Relaxed structures: CsGaSe2

Hydrostatic pressure was applied to CsGaSe2. The atoms and the lattice relaxed at each pressure.

CsGaSe2 (C2/c), relaxed in LDA (GPAW):
{"group": "C2/c", "cell": {"a": 7.397, "b": 12.062, "c": 6.094, "beta": 114.28}, "sites": [["Cs", "4e", 0, 0.1375, 0.75], ["Ga", "4e", 0, 0.4967, 0.25], ["Se", "8f", 0.1924, 0.3886, 0.6016]]}

CsGaSe2 (C2/c), at 0.5 GPa, relaxed in r2SCAN (our DFT code):
{"group": "C2/c", "cell": {"a": 7.632, "b": 12.537, "c": 6.172, "beta": 113.82}, "sites": [["Cs", "4e", 0, 0.1403, 0.75], ["Ga", "4e", 0, 0.497, 0.25], ["Se", "8f", 0.186, 0.3939, 0.5979]]}

CsGaSe2 (C2/c), at 0.5 GPa, relaxed in PBEsol (our DFT code):
{"group": "C2/c", "cell": {"a": 7.505, "b": 12.219, "c": 6.13, "beta": 114.05}, "sites": [["Cs", "4e", 0, 0.1378, 0.75], ["Ga", "4e", 0, 0.4968, 0.25], ["Se", "8f", 0.1898, 0.3903, 0.6002]]}

CsGaSe2 (C2/c), at 0.5 GPa, relaxed in LDA (GPAW):
{"group": "C2/c", "cell": {"a": 7.293, "b": 11.969, "c": 6.077, "beta": 114.64}, "sites": [["Cs", "4e", 0, 0.1373, 0.25], ["Ga", "4e", 0, 0.4968, 0.75], ["Se", "8f", 0.1942, 0.387, 0.1024]]}

CsGaSe2 (C2/c), at 1 GPa, relaxed in r2SCAN (our DFT code):
{"group": "C2/c", "cell": {"a": 7.524, "b": 12.411, "c": 6.152, "beta": 114.16}, "sites": [["Cs", "4e", 0, 0.1401, 0.25], ["Ga", "4e", 0, 0.4971, 0.75], ["Se", "8f", 0.188, 0.3923, 0.099]]}

CsGaSe2 (C2/c), at 1 GPa, relaxed in PBEsol (our DFT code):
{"group": "C2/c", "cell": {"a": 7.392, "b": 12.108, "c": 6.109, "beta": 114.41}, "sites": [["Cs", "4e", 0, 0.1376, 0.75], ["Ga", "4e", 0, 0.4969, 0.25], ["Se", "8f", 0.1919, 0.3885, 0.601]]}

CsGaSe2 (C2/c), at 1 GPa, relaxed in LDA (GPAW):
{"group": "C2/c", "cell": {"a": 7.204, "b": 11.887, "c": 6.064, "beta": 114.96}, "sites": [["Cs", "4e", 0, 0.1372, 0.25], ["Ga", "4e", 0, 0.497, 0.75], ["Se", "8f", 0.1957, 0.3856, 0.1029]]}

CsGaSe2 (C2/c), at 1.5 GPa, relaxed in r2SCAN (our DFT code):
{"group": "C2/c", "cell": {"a": 7.429, "b": 12.311, "c": 6.135, "beta": 114.46}, "sites": [["Cs", "4e", 0, 0.1401, 0.25], ["Ga", "4e", 0, 0.4972, 0.75], ["Se", "8f", 0.1897, 0.3909, 0.0997]]}

CsGaSe2 (C2/c), at 1.5 GPa, relaxed in PBEsol (our DFT code):
{"group": "C2/c", "cell": {"a": 7.292, "b": 12.018, "c": 6.093, "beta": 114.75}, "sites": [["Cs", "4e", 0, 0.1375, 0.25], ["Ga", "4e", 0, 0.4971, 0.75], ["Se", "8f", 0.1937, 0.387, 0.1017]]}

CsGaSe2 (C2/c), at 1.5 GPa, relaxed in LDA (GPAW):
{"group": "C2/c", "cell": {"a": 7.126, "b": 11.82, "c": 6.052, "beta": 115.27}, "sites": [["Cs", "4e", 0, 0.1371, 0.25], ["Ga", "4e", 0, 0.4971, 0.75], ["Se", "8f", 0.197, 0.3843, 0.1035]]}

CsGaSe2 (C2/c), at 2 GPa, relaxed in r2SCAN (our DFT code):
{"group": "C2/c", "cell": {"a": 7.344, "b": 12.224, "c": 6.121, "beta": 114.74}, "sites": [["Cs", "4e", 0, 0.14, 0.25], ["Ga", "4e", 0, 0.4973, 0.75], ["Se", "8f", 0.1912, 0.3897, 0.1003]]}

CsGaSe2 (C2/c), at 2 GPa, relaxed in PBEsol (our DFT code):
{"group": "C2/c", "cell": {"a": 7.206, "b": 11.94, "c": 6.08, "beta": 115.06}, "sites": [["Cs", "4e", 0, 0.1374, 0.25], ["Ga", "4e", 0, 0.4972, 0.75], ["Se", "8f", 0.1951, 0.3857, 0.1023]]}

CsGaSe2 (C2/c), at 2 GPa, relaxed in LDA (GPAW):
{"group": "C2/c", "cell": {"a": 7.054, "b": 11.758, "c": 6.043, "beta": 115.55}, "sites": [["Cs", "4e", 0, 0.137, 0.25], ["Ga", "4e", 0, 0.4973, 0.75], ["Se", "8f", 0.1981, 0.3832, 0.1039]]}
